Relaxed structures from a DFT study of gaseous CrMe; name: methylchromium

They can include metastable forms and fragments. An ion may have rearranged or come apart. Learned potentials proposed many of the starting structures.

The neutral form of CrMe (1 C, 1 Cr and 3 H atoms, sextet), relaxed in ωB97X-D3(BJ):
5
pbc="F F F"
Cr -0.858 0.441 -1.619
C 0.081 -0.042 0.153
H 0.212 -1.126 0.243
H 1.071 0.425 0.21
H -0.506 0.302 1.013

The cation of CrMe (1 C, 1 Cr and 3 H atoms, charge +1, quintet), relaxed in ωB97X-D3(BJ):
5
pbc="F F F"
Cr -0.815 0.422 -1.562
C 0.086 -0.044 0.165
H 0.202 -1.132 0.215
H 1.065 0.444 0.19
H -0.538 0.311 0.991

The anion of CrMe (1 C, 1 Cr and 3 H atoms, charge -1, quintet), relaxed in ωB97X-D3(BJ):
5
pbc="F F F"
Cr -0.868 0.449 -1.663
C 0.082 -0.042 0.156
H 0.221 -1.13 0.255
H 1.075 0.427 0.23
H -0.51 0.296 1.022
